Relaxed surfaces of TaW3B4 (Pmm2)

Miller indices refer to the conventional cell with roughly a = 3.1 Å, b = 3.2 Å, c = 8.5 Å. A slab's termination, or an adsorbate's site, needn't be the most stable one. Unless it was free, the lattice is the bulk crystal's, which may come from another functional.

A (001) slab with H added as an adsorbate (16 B, 1 H, 4 Ta and 12 W atoms), relaxed in r2SCAN with the first 16 atoms held:
33
Lattice="0 6.3888 0 -6.1947 -3.1944 0 0 0 22.3818" pbc="T T F"
B -3.097 0 6.386
B 0 0 6.386
B -3.097 3.194 6.386
B 0 3.194 6.386
W -4.646 -1.597 6.894
W -4.646 1.597 6.894
W -1.549 1.597 6.894
W -1.549 4.792 6.894
Ta -3.097 0 8.716
Ta 0 0 8.716
Ta -3.097 3.194 8.716
Ta 0 3.194 8.716
B -4.646 -1.597 9.478
B -4.646 1.597 9.478
B -1.549 1.597 9.478
B -1.549 4.792 9.478
B -3.115 1.597 10.547
B 0 1.597 10.504
B -3.08 4.792 10.547
B 0 4.792 10.533
W -4.659 -0.014 11.198
W -1.535 0.014 11.198
W -4.659 3.209 11.198
W -1.535 3.18 11.198
W -3.105 1.597 13.005
W -3.089 4.792 13.005
W 0 4.792 13.01
W 0 1.597 13.187
B -4.636 0.011 13.47
B -1.559 -0.011 13.47
B -4.636 3.183 13.47
B -1.559 3.206 13.47
H 0 1.597 14.888

A (001) slab with H added as an adsorbate (16 B, 1 H, 4 Ta and 12 W atoms), relaxed in r2SCAN with the first 16 atoms held:
33
Lattice="0 6.3888 0 -6.1947 -3.1944 0 0 0 22.3818" pbc="T T F"
B -4.646 0 6.408
B -1.549 0 6.408
B -4.646 3.194 6.408
B -1.549 3.194 6.408
W -3.097 -1.597 6.862
W -3.097 1.597 6.862
W 0 1.597 6.862
W 0 4.792 6.862
W -4.646 0 8.67
W -1.549 0 8.67
W -4.646 3.194 8.67
W -1.549 3.194 8.67
B -3.097 -1.597 9.395
B -3.097 1.597 9.395
B 0 1.597 9.395
B 0 4.792 9.395
B -4.652 -1.605 10.44
B -4.652 1.605 10.44
B -1.543 1.59 10.44
B -1.543 4.799 10.44
Ta -3.106 0 11.14
Ta -3.088 3.194 11.14
Ta 0 3.194 11.125
Ta 0 0 11.235
W -4.627 -1.555 12.953
W -4.627 1.555 12.953
W -1.568 1.64 12.953
W -1.568 4.749 12.953
B -3.102 0 13.456
B -3.093 3.194 13.456
B 0 3.194 13.457
B 0 0 13.665
H 0 0 14.875

A (001) slab (16 B, 4 Ta and 12 W atoms), relaxed in HSE06+D4 with the first 16 atoms held:
32
Lattice="0 6.3888 0 -6.1947 -3.1944 0 0 0 22.3818" pbc="T T F"
B -3.097 0 6.386
B 0 0 6.386
B -3.097 3.194 6.386
B 0 3.194 6.386
W -4.646 -1.597 6.894
W -4.646 1.597 6.894
W -1.549 1.597 6.894
W -1.549 4.792 6.894
Ta -3.097 0 8.716
Ta 0 0 8.716
Ta -3.097 3.194 8.716
Ta 0 3.194 8.716
B -4.646 -1.597 9.478
B -4.646 1.597 9.478
B -1.549 1.597 9.478
B -1.549 4.792 9.478
B -3.097 -1.597 10.521
B -3.097 1.597 10.521
B 0 1.597 10.521
B 0 4.792 10.521
W -4.646 0 11.159
W -1.549 0 11.159
W -4.646 3.194 11.159
W -1.549 3.194 11.159
W -3.097 -1.597 12.968
W -3.097 1.597 12.968
W 0 1.597 12.968
W 0 4.792 12.968
B -4.646 0 13.39
B -1.549 0 13.39
B -4.646 3.194 13.39
B -1.549 3.194 13.39

A (001) slab with H added as an adsorbate (16 B, 1 H, 4 Ta and 12 W atoms), relaxed in HSE06+D4 with the first 16 atoms held:
33
Lattice="0 6.3888 0 -6.1947 -3.1944 0 0 0 22.3818" pbc="T T F"
B -3.097 0 6.386
B 0 0 6.386
B -3.097 3.194 6.386
B 0 3.194 6.386
W -4.646 -1.597 6.894
W -4.646 1.597 6.894
W -1.549 1.597 6.894
W -1.549 4.792 6.894
Ta -3.097 0 8.716
Ta 0 0 8.716
Ta -3.097 3.194 8.716
Ta 0 3.194 8.716
B -4.646 -1.597 9.478
B -4.646 1.597 9.478
B -1.549 1.597 9.478
B -1.549 4.792 9.478
B -3.117 1.597 10.542
B 0 1.597 10.498
B -3.078 4.792 10.542
B 0 4.792 10.535
W -4.661 -0.017 11.167
W -1.533 0.017 11.167
W -4.661 3.211 11.167
W -1.533 3.178 11.167
W -3.107 1.597 12.959
W -3.088 4.792 12.959
W 0 4.792 12.966
W 0 1.597 13.12
B -4.636 0.011 13.411
B -1.558 -0.011 13.411
B -4.636 3.184 13.411
B -1.558 3.205 13.411
H 0 1.597 14.819
